Relaxed structures: C2/m Zn2V2O7(110) on I41/a BaMoO4(101)

3 cells of Zn2V2O7(110) on 2 of BaMoO4(101), with [1-1-2] along [11-1]; the film is strained by +3.1% and −4.6% in the plane and +0.4% along its normal. The learned potential PET-MAD placed the film on the substrate, for up to three pairs of terminations. DFT then relaxed up to 6 Å on each side of the interface, with the rest of the substrate held and the rest of the film rigid, and the same atoms of each slab alone.

The interface (16 Ba, 16 Mo, 148 O, 24 V and 24 Zn atoms), relaxed in r2SCAN+rVV10:
228
Lattice="-2.7941 6.9035 0 -8.3823 -6.9035 0 0 0 53.76" pbc="T T F"
O -6.643 -0.126 6.755
O -1.054 -0.126 6.755
Ba -8.302 1.938 6.879
Ba -2.713 1.938 6.879
O -4.992 -2.453 7.054
O -2.198 4.451 7.054
O -7.763 -3.674 7.625
O -4.969 3.23 7.625
Mo -5.535 -0.971 7.828
Mo -2.741 5.932 7.828
O -9.715 0.104 8.09
O -4.127 0.104 8.09
O -6.934 1.824 9.077
O -1.345 1.824 9.077
Mo -8.382 -3.924 9.245
Mo -5.588 2.98 9.245
O -6.283 -1.331 9.406
O -3.488 5.572 9.406
O -9.041 -2.472 10.021
O -3.452 -2.472 10.021
O -7.056 -4.539 10.253
O -4.262 2.365 10.253
Ba -8.377 0.085 10.519
Ba -2.789 0.085 10.519
Ba -5.588 -2.768 11.791
Ba -2.794 4.136 11.791
O -6.887 1.877 12.034
O -1.299 1.877 12.034
O -10.484 -0.184 12.282
O -4.896 -0.184 12.282
O -7.69 -1.255 12.757
O -2.102 -1.255 12.757
Mo -8.382 -5.654 13.068
Mo -5.588 1.249 13.068
O -7.084 -4.467 13.299
O -4.29 2.437 13.299
O -9.681 -2.825 14.115
O -4.093 -2.825 14.115
Mo -8.382 -1.637 14.346
Mo -2.794 -1.637 14.346
O -6.28 0.867 14.657
O -0.692 0.867 14.657
O -9.074 -0.204 15.131
O -3.486 -0.204 15.131
O -7.084 -2.265 15.38
O -4.29 4.639 15.38
Ba -5.588 -4.524 15.623
Ba -2.794 2.38 15.623
Ba -5.588 -0.506 16.901
Ba -2.794 6.397 16.901
O -9.681 -2.765 17.144
O -4.093 -2.765 17.144
O -7.69 -4.826 17.392
O -4.896 2.078 17.392
O -7.69 1.007 17.866
O -2.102 1.007 17.866
Mo -8.382 -3.393 18.178
Mo -5.588 3.511 18.178
O -7.084 -2.205 18.409
O -4.29 4.699 18.409
O -9.681 -0.563 19.225
O -4.093 -0.563 19.225
Mo -8.382 0.625 19.456
Mo -2.794 0.625 19.456
O -9.074 -3.775 19.767
O -6.28 3.129 19.767
O -6.28 -4.846 20.242
O -3.486 2.058 20.242
O -7.084 -0.003 20.49
O -1.496 -0.003 20.49
Ba -5.588 -2.262 20.733
Ba -2.794 4.642 20.733
Ba -8.413 -5.114 21.938
Ba -5.572 1.767 22.057
O -9.754 -0.492 22.229
O -7.723 -2.51 22.436
O -4.238 -0.551 22.419
O -4.92 4.357 22.45
O -4.761 -3.853 23.243
O -1.968 3.252 23.245
Mo -8.45 -1.111 23.271
Mo -2.8 -1.136 23.299
O -1.564 0.133 23.4
O -7.202 0.134 23.51
O -7.202 -5.063 24.244
O -3.966 1.831 24.608
Mo -5.785 -4.088 24.675
O -9.173 -1.431 24.833
Mo -2.709 3.053 24.837
O -3.311 -1.445 24.939
O -6.358 -2.511 25.099
O -3.523 4.512 25.278
Ba -5.543 -0.119 25.59
Ba -0.191 0.125 25.62
O -7.846 1.977 26.096
O -1.545 2.582 26.196
O -4.764 -1.977 27.573
O -3.533 0.697 27.553
O -7.436 -3.05 27.651
O -9.736 0.126 27.777
Zn -9.266 -3.671 27.911
O -6.184 0.819 27.937
Zn -8.079 1.145 27.997
O -3.87 5.959 27.996
Zn -3.042 -1.156 28.128
V -5.997 -2.753 28.462
V -4.712 1.352 28.589
V -10.75 -0.809 28.778
O -4.752 3.117 28.974
O -5.469 -4.206 29.195
O -10.062 -2.337 29.155
O -1.058 2.063 29.544
O -6.356 -1.789 29.861
O -3.217 -1.729 30.027
O -7.861 0.37 30.118
O -4.492 0.695 30.067
O -10.895 -0.087 30.325
V -5.23 3.752 30.564
V -0.583 1.392 30.982
V -7.131 -0.798 31.063
Zn -8.334 2.146 31.166
Zn -1.867 4.5 31.271
O -3.814 4.17 31.396
Zn -3.769 -0.306 31.49
O -6.28 2.719 31.492
O -7.54 -4.826 31.647
O -8.342 -1.86 31.793
O -1.814 0.425 31.81
O -5.788 -0.452 32.076
O -1.445 2.843 32.392
O -7.985 0.664 32.618
O -5.803 -3.266 32.651
O -3.19 -1.746 32.69
O -10.561 -0.979 32.821
O -4.014 1.373 32.84
Zn -7.834 -3.355 33.142
Zn -1.314 -1.054 33.142
Zn -5.971 1.247 33.142
V -4.401 -2.716 33.454
V -9.057 -0.414 33.454
V -2.538 1.887 33.454
O -8.339 -1.604 34.419
O -1.819 0.698 34.419
O -6.476 2.999 34.419
O -4.905 -1.634 34.727
O -9.562 0.667 34.727
O -3.043 2.969 34.727
O -7.997 -3.964 35.029
O -6.134 0.638 35.029
O -4.271 5.241 35.029
V -7.276 -5.153 35.992
V -5.414 -0.551 35.992
V -3.551 4.052 35.992
Zn -8.5 -2.214 36.304
Zn -1.98 0.088 36.304
Zn -6.637 2.389 36.304
O -5.821 -4.694 36.755
O -3.958 -0.091 36.755
O -2.096 4.511 36.755
O -8.406 -6.175 36.87
O -6.543 -1.572 36.87
O -4.681 3.03 36.87
O -8.05 -3.729 37.63
O -6.187 0.873 37.63
O -4.324 5.475 37.63
O -4.114 -2.909 37.744
O -8.77 -0.608 37.744
O -2.251 1.694 37.744
Zn -6.089 -3.095 38.192
Zn -10.746 -0.794 38.192
Zn -4.226 1.507 38.192
V -9.175 -4.757 38.503
V -7.312 -0.154 38.503
V -5.45 4.448 38.503
O -8.456 -5.946 39.468
O -6.594 -1.343 39.468
O -4.731 3.259 39.468
O -9.68 -3.675 39.776
O -3.16 -1.374 39.776
O -7.817 0.927 39.776
O -6.252 -3.704 40.078
O -4.389 0.898 40.078
O -2.526 5.501 40.078
V -3.669 -0.291 41.042
V -8.325 2.011 41.042
V -1.806 4.312 41.042
Zn -6.755 -1.954 41.353
Zn -0.235 0.348 41.353
Zn -4.892 2.649 41.353
O -8.733 -2.132 41.804
O -2.213 0.169 41.804
O -6.87 2.47 41.804
O -4.806 -1.305 41.894
O -9.463 0.996 41.894
O -2.944 3.297 41.894
O -8.926 -5.008 42.733
O -6.287 -3.456 42.726
O -7.064 -0.406 42.733
O -4.425 1.146 42.726
O -5.201 4.196 42.733
O -2.562 5.749 42.726
Zn -4.343 -2.853 43.297
Zn -9 -0.552 43.297
Zn -2.48 1.749 43.297
V -7.466 -4.52 43.491
V -5.603 0.082 43.491
V -3.74 4.685 43.491
O -4.885 -1.119 44.431
O -9.542 1.182 44.431
O -3.022 3.484 44.431
O -8.114 -3.527 44.748
O -1.594 -1.226 44.748
O -6.251 1.075 44.748
O -4.28 -3.362 45.347
O -8.937 -1.061 45.347
O -2.418 1.24 45.347
V -8.375 -2.477 46.122
V -1.856 -0.176 46.122
V -6.513 2.125 46.122
Zn -4.921 -1.735 46.317
Zn -9.578 0.567 46.317
Zn -3.059 2.868 46.317
O -6.824 -2.178 46.8
O -0.304 0.123 46.8
O -4.961 2.424 46.8
O -9.692 -3.188 46.944
O -3.173 -0.887 46.944
O -7.83 1.414 46.944

The strained slab of C2/m Zn2V2O7(110) alone (84 O, 24 V and 24 Zn atoms), relaxed in r2SCAN+rVV10:
132
Lattice="-2.7941 6.9035 0 -8.3823 -6.9035 0 0 0 33.6" pbc="T T F"
O -7.263 -3.041 7.07
O -4.539 -2.166 7.187
O -9.619 0.108 7.237
O -6.217 0.998 7.247
O -3.446 0.713 7.3
O -3.806 5.836 7.41
Zn -2.939 -1.118 7.705
Zn -7.977 0.852 7.867
V -5.84 -2.805 8.007
Zn -8.709 -3.416 8.139
V -4.791 1.284 8.124
V -10.726 -0.768 8.16
O -4.686 3.008 8.748
O -5.493 -4.288 8.784
O -9.979 -2.192 8.841
O -1.124 2.242 9.3
O -6.362 -1.865 9.391
O -3.132 -1.712 9.611
O -4.842 0.453 9.556
O -10.977 0.047 9.675
O -7.834 0.325 9.77
V -5.206 3.76 10.227
V -0.553 1.35 10.595
V -7.054 -0.882 10.663
Zn -8.309 2.122 10.804
Zn -1.875 4.481 10.866
Zn -3.773 -0.268 10.993
O -6.295 2.724 11.136
O -3.81 4.192 11.1
O -7.523 -4.909 11.309
O -8.287 -1.911 11.367
O -1.804 0.419 11.405
O -5.78 -0.545 11.734
O -1.433 2.863 12.06
O -7.954 0.633 12.24
O -5.809 -3.292 12.252
O -3.224 -1.726 12.264
O -10.54 -0.941 12.32
O -4.006 1.364 12.367
Zn -7.832 -3.365 12.733
Zn -1.313 -1.064 12.733
Zn -5.969 1.237 12.733
V -4.399 -2.726 13.044
V -9.056 -0.425 13.044
V -2.536 1.877 13.044
O -8.337 -1.614 14.009
O -1.817 0.688 14.009
O -6.474 2.989 14.009
O -4.904 -1.644 14.318
O -9.561 0.657 14.318
O -3.041 2.958 14.318
O -7.995 -3.974 14.619
O -6.132 0.628 14.619
O -4.27 5.231 14.619
V -7.275 -5.163 15.583
V -5.412 -0.561 15.583
V -3.549 4.042 15.583
Zn -8.498 -2.224 15.895
Zn -1.979 0.078 15.895
Zn -6.636 2.379 15.895
O -5.819 -4.704 16.345
O -3.957 -0.101 16.345
O -2.094 4.501 16.345
O -8.404 -6.185 16.46
O -6.542 -1.582 16.46
O -4.679 3.02 16.46
O -8.048 -3.739 17.221
O -6.185 0.863 17.221
O -4.323 5.465 17.221
O -4.112 -2.919 17.334
O -8.769 -0.618 17.334
O -2.249 1.683 17.334
Zn -6.087 -3.105 17.782
Zn -10.744 -0.804 17.782
Zn -4.224 1.497 17.782
V -9.173 -4.767 18.094
V -7.311 -0.165 18.094
V -5.448 4.438 18.094
O -8.455 -5.956 19.058
O -6.592 -1.354 19.058
O -4.729 3.249 19.058
O -9.678 -3.685 19.367
O -3.159 -1.384 19.367
O -7.816 0.917 19.367
O -6.25 -3.714 19.668
O -4.387 0.888 19.668
O -2.525 5.491 19.668
V -3.667 -0.301 20.632
V -8.324 2 20.632
V -1.804 4.302 20.632
Zn -6.753 -1.964 20.944
Zn -0.234 0.338 20.944
Zn -4.891 2.639 20.944
O -8.731 -2.142 21.394
O -2.212 0.159 21.394
O -6.868 2.46 21.394
O -4.805 -1.315 21.484
O -9.462 0.986 21.484
O -2.942 3.287 21.484
O -8.925 -5.019 22.323
O -6.286 -3.466 22.316
O -7.062 -0.416 22.323
O -4.423 1.136 22.316
O -5.199 4.186 22.323
O -2.56 5.739 22.316
Zn -4.341 -2.863 22.888
Zn -8.998 -0.562 22.888
Zn -2.479 1.739 22.888
V -7.464 -4.53 23.081
V -5.601 0.072 23.081
V -3.738 4.675 23.081
O -4.883 -1.129 24.022
O -9.54 1.172 24.022
O -3.02 3.474 24.022
O -8.112 -3.537 24.339
O -1.593 -1.236 24.339
O -6.25 1.065 24.339
O -4.279 -3.372 24.938
O -8.935 -1.071 24.938
O -2.416 1.23 24.938
V -8.374 -2.487 25.712
V -1.854 -0.186 25.712
V -6.511 2.115 25.712
Zn -4.92 -1.745 25.908
Zn -9.577 0.556 25.908
Zn -3.057 2.858 25.908
O -6.822 -2.188 26.39
O -0.302 0.113 26.39
O -4.959 2.414 26.39
O -9.691 -3.198 26.535
O -3.171 -0.897 26.535
O -7.828 1.404 26.535
